Relaxed crystal structures

Sc5C2N2 (R-3m), no spin, relaxed in r2SCAN:
{"group": "R-3m", "cell": {"a": 3.262, "c": 40.494}, "sites": [["Sc", "3a", 0, 0, 0], ["Sc", "6c", 0, 0, 0.2047], ["Sc", "6c", 0, 0, 0.3988], ["N", "6c", 0, 0, 0.1041], ["C", "6c", 0, 0, 0.2984]]}

Sc8N5 (R-3m), relaxed in r2SCAN:
{"group": "R-3m", "cell": {"a": 3.213, "c": 63.502}, "sites": [["Sc", "6c", 0, 0, 0.0593], ["Sc", "6c", 0, 0, 0.1895], ["Sc", "6c", 0, 0, 0.3137], ["Sc", "6c", 0, 0, 0.4388], ["N", "3a", 0, 0, 0], ["N", "6c", 0, 0, 0.1247], ["N", "6c", 0, 0, 0.3751]]}

Ti3N2 (R-3m), no spin, relaxed in r2SCAN:
{"group": "R-3m", "cell": {"a": 2.997, "c": 21.502}, "sites": [["Ti", "3a", 0, 0, 0], ["Ti", "6c", 0, 0, 0.2221], ["N", "6c", 0, 0, 0.391]]}
